Relaxed point defects in Si4Sn3Ge19 (R3)

Each is one defect in a periodic cell, named by the atoms that it adds and removes. Nearby atoms may have rearranged, and its site needn't be the most stable one. Unless it was free, the lattice is the bulk crystal's, which may come from another functional.

One interstitial Si atom (Ge38Si9Sn6, charge +1, atomic moments summing to 0.4 μB), loosely relaxed in r2SCAN+rVV10:
53
Lattice="7.2841 4.2055 -6.5989 -7.2841 4.2055 -6.5989 0 8.4109 6.5989" pbc="T T T"
Ge -0.093 8.309 -10.696
Ge 1.701 6.732 -9.83
Ge -2.348 7.709 -9.841
Ge 0.544 10.632 -9.819
Ge -5.121 4.956 -7.403
Ge 5.591 5.585 -7.391
Ge 1.743 6.783 -7.369
Ge -2.227 7.713 -7.391
Ge 0.548 10.658 -7.353
Ge -0.346 14.555 -7.405
Si 3.344 5.098 -6.664
Si -4.475 7.174 -6.669
Ge -0.487 6.152 -6.57
Si 1.184 12.87 -6.635
Si 0.028 16.761 -6.552
Ge 2.192 9.05 -6.531
Ge -1.668 9.926 -6.538
Si -4.999 4.926 -4.621
Ge 3.31 5.029 -4.26
Ge -4.575 7.371 -4.256
Ge 1.311 12.927 -4.24
Ge -0.336 6.179 -4.123
Ge 2.142 9.158 -4.085
Ge -1.681 9.824 -4.082
Ge 6.274 8.114 -4.044
Ge -2.844 13.904 -4.043
Ge -3.251 3.04 -3.932
Si 1.163 4.461 -3.379
Sn 3.886 7.38 -3.312
Si -3.915 9.427 -3.272
Si 2.844 11.321 -3.347
Sn -1.024 12.221 -3.301
Sn -2.717 5.567 -3.228
Si 0.038 8.375 -3.242
Ge 1.26 4.555 -0.984
Ge -3.931 9.196 -0.884
Ge 2.733 11.384 -0.948
Ge 0.041 8.371 -0.82
Ge -2.871 5.528 -0.656
Ge 3.937 7.309 -0.723
Ge -0.975 12.302 -0.715
Sn -1.048 3.789 -0.04
Ge 1.701 6.744 0.023
Ge -2.185 7.728 0.048
Sn 4.528 9.731 -0.025
Ge 0.605 10.617 0.02
Sn -3.353 11.575 0.019
Ge 1.736 6.789 2.488
Ge -2.195 7.645 2.503
Ge 0.611 10.649 2.476
Ge -0.456 6.13 3.349
Ge 2.242 9.049 3.317
Ge -1.542 9.812 3.359

One interstitial Si atom (Ge38Si9Sn6, charge -3, atomic moments summing to 0.4 μB), loosely relaxed in r2SCAN+rVV10:
53
Lattice="7.2841 4.2055 -6.5989 -7.2841 4.2055 -6.5989 0 8.4109 6.5989" pbc="T T T"
Ge -0.025 8.295 -10.713
Ge 1.695 6.729 -9.874
Ge -2.284 7.699 -9.855
Ge 0.553 10.563 -9.875
Ge -5.244 4.992 -7.354
Ge 1.712 6.723 -7.389
Ge -2.277 7.711 -7.383
Ge 0.569 10.605 -7.392
Ge -0.247 14.341 -7.141
Si 3.241 4.962 -6.657
Si -4.543 7.186 -6.651
Ge -0.549 6.12 -6.551
Ge 2.217 9.01 -6.56
Si 1.377 12.72 -6.556
Ge -1.67 9.93 -6.546
Si -0.022 16.677 -6.541
Ge 2.27 12.967 -4.335
Ge 3.35 5.019 -4.25
Ge -4.657 7.344 -4.247
Ge 6.275 7.994 -4.156
Ge -0.433 6.166 -4.1
Ge 2.082 9.031 -4.111
Ge -1.717 9.944 -4.088
Ge -3.48 3.514 -3.93
Ge -2.867 13.83 -3.87
Si -4.017 9.508 -3.477
Sn -0.723 12.336 -3.452
Si 1.202 4.57 -3.329
Sn 3.908 7.365 -3.297
Si -0.052 8.38 -3.317
Sn -2.846 5.859 -3.16
Si 2.734 11.014 -3.034
Si 5.013 11.425 -3.04
Ge -1.655 2.227 -2.879
Ge 5.311 13.039 -1.236
Ge -3.975 9.323 -1.118
Ge 1.152 4.579 -0.91
Ge -0.007 8.386 -0.908
Ge -1.102 12.307 -0.822
Ge 3.896 7.318 -0.691
Ge 2.458 11.212 -0.682
Ge -2.82 5.566 -0.557
Sn -1.2 3.522 -0.228
Ge -2.253 7.884 -0.148
Ge 1.612 6.8 0.037
Sn -3.469 11.659 0.037
Sn 4.487 9.715 0.133
Ge 0.301 10.586 0.17
Ge -2.502 8.953 1.983
Ge 1.586 6.895 2.515
Ge 0.507 10.799 2.603
Ge 2.106 9.142 3.386
Ge -0.374 5.838 3.586

Ge in place of one Si atom (Ge39Si7Sn6, charge -2), loosely relaxed in r2SCAN+rVV10:
52
Lattice="7.2841 4.2055 -6.5989 -7.2841 4.2055 -6.5989 0 8.4109 6.5989" pbc="T T T"
Ge -0.004 8.421 -10.742
Ge 1.625 6.771 -9.9
Ge 0.544 10.673 -9.876
Ge -2.222 7.73 -9.824
Ge 5.652 5.595 -7.493
Ge 1.612 6.825 -7.451
Ge -5.113 4.991 -7.406
Ge -2.265 7.748 -7.362
Ge 0.496 10.745 -7.398
Ge -0.379 14.605 -7.378
Si -4.51 7.189 -6.656
Ge -0.539 6.163 -6.557
Ge 2.103 9.104 -6.589
Si 1.145 12.915 -6.648
Ge -1.715 9.991 -6.545
Ge 3.64 6.226 -6.216
Ge -4.593 7.204 -4.247
Ge 1.272 12.933 -4.245
Ge 3.329 4.98 -4.128
Ge -0.359 6.172 -4.099
Ge 2.118 9.204 -4.117
Ge -1.725 9.825 -4.088
Ge -2.861 13.966 -4.052
Ge -3.392 3.12 -4.013
Ge 6.228 8.133 -4.025
Si -3.972 9.331 -3.351
Si 1.162 4.456 -3.319
Sn -2.784 5.553 -3.322
Sn 3.841 7.41 -3.261
Si 0.016 8.394 -3.253
Si 2.804 11.344 -3.27
Sn -1.075 12.233 -3.316
Ge 1.241 4.599 -0.913
Ge -3.969 9.237 -0.936
Ge 2.811 11.84 -0.866
Ge 0.008 8.43 -0.822
Ge -2.936 5.55 -0.74
Ge 3.917 7.444 -0.667
Ge -0.999 12.292 -0.715
Sn 4.433 9.91 -0.055
Sn -1.109 3.825 -0.028
Ge 1.685 6.815 0.037
Ge -2.239 7.742 0.018
Ge 0.707 10.687 -0.041
Sn -3.388 11.611 -0.01
Si -7.222 12.6 0.019
Ge 0.539 10.686 2.438
Ge 1.714 6.809 2.507
Ge -2.27 7.694 2.478
Ge 2.194 9.097 3.333
Ge -1.662 9.923 3.268
Ge -0.501 6.175 3.357

One interstitial Ge atom (Ge77Si16Sn12, charge +2), relaxed in r2SCAN+rVV10:
105
Lattice="-7.2841 -12.6164 0 7.2841 -12.6164 0 0 -8.4109 13.1978" pbc="T T T"
Ge 1.667 -18.446 0.029
Ge -2.224 -17.465 0.025
Ge 0.59 -14.596 0.024
Si 7.238 -12.639 0.015
Ge -0.497 -10.623 0.026
Ge 2.182 -7.735 0.037
Ge -1.684 -6.861 0.044
Ge -4.98 -12.02 1.706
Ge 3.304 -11.752 2.34
Ge 1.262 -3.868 2.333
Ge -4.57 -9.491 2.388
Ge -0.141 -25.263 2.508
Ge 1.705 -18.414 2.49
Ge -2.238 -17.527 2.485
Ge 0.572 -14.541 2.485
Ge -0.318 -10.604 2.463
Ge 2.12 -7.616 2.485
Ge -1.705 -6.965 2.49
Ge -1.049 -21.295 2.563
Ge 4.394 -15.489 2.565
Ge -3.271 -13.756 2.621
Si -4.48 -18.059 3.247
Si 1.161 -12.319 3.243
Si 3.345 -19.985 3.3
Ge -0.494 -19.056 3.346
Sn 3.851 -9.392 3.304
Sn -1.066 -4.561 3.293
Ge 0.51 -22.953 3.379
Ge 2.186 -16.155 3.359
Ge -1.576 -15.354 3.389
Ge -5.636 -14.282 3.362
Ge 4.915 -13.278 3.379
Sn -2.691 -11.202 3.361
Si 0.016 -8.396 3.351
Ge -4.578 -18.016 5.648
Ge 1.249 -12.257 5.641
Ge 3.331 -20.178 5.687
Ge 0.519 -22.945 5.839
Ge -0.369 -19.045 5.79
Ge 2.112 -16.041 5.807
Ge -1.727 -15.393 5.832
Ge -5.564 -14.212 5.83
Ge 5.023 -13.301 5.833
Ge 0.008 -8.409 5.769
Ge -3.382 -22.098 5.889
Ge 6.261 -17.103 5.874
Ge -2.881 -11.258 5.942
Si -3.972 -15.888 6.549
Ge -0.507 -27.464 6.64
Si 1.164 -20.723 6.554
Sn -2.782 -19.667 6.575
Sn 3.865 -17.798 6.604
Si 2.773 -13.856 6.555
Sn -1.062 -12.994 6.604
Ge 1.654 -10.039 6.611
Ge -2.227 -9.027 6.638
Ge 0.566 -6.156 6.61
Ge 2.166 -24.547 6.657
Ge -1.698 -23.686 6.659
Si 0.006 -16.837 6.652
Ge 1.258 -20.661 8.955
Ge -3.953 -15.981 8.954
Ge 2.69 -13.822 8.954
Ge -0.367 -27.455 9.088
Ge 2.113 -24.448 9.106
Ge -1.733 -23.816 9.108
Ge 5.043 -21.705 9.099
Ge -6.764 -18.732 9.071
Ge 0.01 -16.827 9.071
Ge 1.704 -10.043 9.068
Ge -2.844 -19.662 9.163
Ge 3.91 -17.89 9.191
Ge -1.019 -12.916 9.188
Si 1.169 -29.143 9.834
Si -3.976 -24.301 9.832
Si 2.796 -22.264 9.835
Ge -5.095 -20.355 9.8
Si 0.004 -25.245 9.944
Sn -1.067 -21.411 9.878
Ge 5.604 -19.478 9.936
Ge 1.663 -18.441 9.927
Ge -2.231 -17.447 9.92
Sn 4.5 -15.459 9.878
Ge 0.566 -14.583 9.936
Sn -3.423 -13.604 9.889
Ge -0.508 -10.645 9.928
Ge 1.233 -29.069 12.238
Ge -3.97 -24.454 12.234
Ge 2.713 -22.226 12.237
Ge -5.182 -20.253 12.259
Ge 0.01 -25.247 12.363
Ge 5.53 -19.579 12.383
Ge 1.719 -18.419 12.384
Ge -2.235 -17.497 12.382
Ge 0.531 -14.556 12.396
Ge -0.38 -10.658 12.377
Ge -2.88 -28.078 12.466
Ge 3.908 -26.311 12.475
Ge -0.956 -21.303 12.466
Sn -3.35 -22.079 13.107
Si 3.298 -20.092 13.135
Si -4.489 -18.038 13.117
Si 1.153 -12.335 13.136
Sn -1.084 -29.808 13.18
Sn 4.491 -23.88 13.179

One interstitial Si atom (Ge76Si17Sn12, charge +2), relaxed in r2SCAN+rVV10:
105
Lattice="-7.2841 -12.6164 0 7.2841 -12.6164 0 0 -8.4109 13.1978" pbc="T T T"
Ge 1.676 -18.451 0.027
Ge -2.217 -17.468 0.024
Ge 0.597 -14.6 0.024
Si 7.255 -12.64 0.019
Ge -0.488 -10.626 0.025
Ge 2.189 -7.738 0.034
Ge -1.677 -6.865 0.044
Si -4.964 -12.059 1.712
Ge 3.316 -11.756 2.338
Ge 1.265 -3.87 2.331
Ge -4.571 -9.534 2.37
Ge -0.104 -25.252 2.496
Ge 1.717 -18.423 2.488
Ge -2.235 -17.528 2.484
Ge 0.578 -14.546 2.485
Ge -0.311 -10.611 2.462
Ge 2.127 -7.62 2.483
Ge -1.704 -6.974 2.49
Ge -1.038 -21.299 2.562
Ge 4.405 -15.487 2.565
Ge -3.284 -13.738 2.608
Si -4.476 -18.061 3.246
Si 1.172 -12.325 3.241
Si 3.344 -20.015 3.289
Ge -0.486 -19.056 3.344
Sn -2.695 -11.203 3.349
Sn 3.86 -9.394 3.3
Si 0.023 -8.402 3.349
Sn -1.064 -4.568 3.292
Ge 0.527 -22.959 3.375
Ge 2.197 -16.162 3.357
Ge -1.578 -15.348 3.381
Ge -5.632 -14.277 3.355
Ge 4.939 -13.275 3.373
Ge -4.571 -18.019 5.648
Ge 1.259 -12.262 5.639
Ge 3.338 -20.184 5.679
Ge 0.531 -22.948 5.837
Ge -0.363 -19.047 5.789
Ge 2.121 -16.045 5.804
Ge -1.721 -15.393 5.826
Ge -5.554 -14.213 5.827
Ge 5.033 -13.303 5.829
Ge 0.016 -8.417 5.768
Ge -3.372 -22.103 5.886
Ge 6.272 -17.112 5.874
Ge -2.872 -11.263 5.934
Si -3.964 -15.891 6.548
Ge -0.498 -27.469 6.634
Si 1.172 -20.725 6.552
Sn -2.775 -19.672 6.576
Sn 3.874 -17.805 6.6
Si 0.013 -16.838 6.647
Si 2.783 -13.86 6.552
Sn -1.054 -12.996 6.603
Ge 1.665 -10.044 6.612
Ge -2.22 -9.033 6.634
Ge 0.577 -6.165 6.612
Ge 2.177 -24.551 6.658
Ge -1.687 -23.69 6.657
Ge 1.263 -20.665 8.955
Ge -3.946 -15.986 8.953
Ge 2.699 -13.826 8.953
Ge -0.358 -27.459 9.084
Ge 2.122 -24.451 9.106
Ge -1.725 -23.82 9.106
Ge 5.049 -21.709 9.097
Ge -6.755 -18.739 9.073
Ge 0.015 -16.83 9.068
Ge 1.713 -10.043 9.07
Ge -2.843 -19.668 9.165
Ge 3.917 -17.896 9.188
Ge -1.011 -12.919 9.188
Si 1.176 -29.148 9.832
Si -3.968 -24.305 9.831
Si 2.802 -22.266 9.835
Ge -5.09 -20.36 9.821
Si 0.012 -25.249 9.942
Sn -1.063 -21.415 9.877
Ge 5.611 -19.482 9.936
Ge 1.669 -18.444 9.924
Ge -2.224 -17.453 9.919
Sn 4.509 -15.465 9.875
Ge 0.573 -14.588 9.934
Sn -3.415 -13.609 9.888
Ge -0.5 -10.648 9.927
Ge 1.245 -29.075 12.237
Ge -3.963 -24.457 12.234
Ge 2.72 -22.23 12.237
Ge -5.172 -20.256 12.292
Ge 0.017 -25.251 12.362
Ge 5.541 -19.583 12.384
Ge 1.728 -18.423 12.381
Ge -2.227 -17.5 12.381
Ge 0.537 -14.56 12.393
Ge -0.372 -10.658 12.376
Ge -2.872 -28.083 12.464
Ge 3.916 -26.313 12.475
Ge -0.95 -21.307 12.467
Sn -3.35 -22.075 13.105
Si 3.308 -20.095 13.134
Si -4.479 -18.049 13.118
Si 1.159 -12.338 13.133
Sn -1.074 -29.81 13.179
Sn 4.5 -23.883 13.18
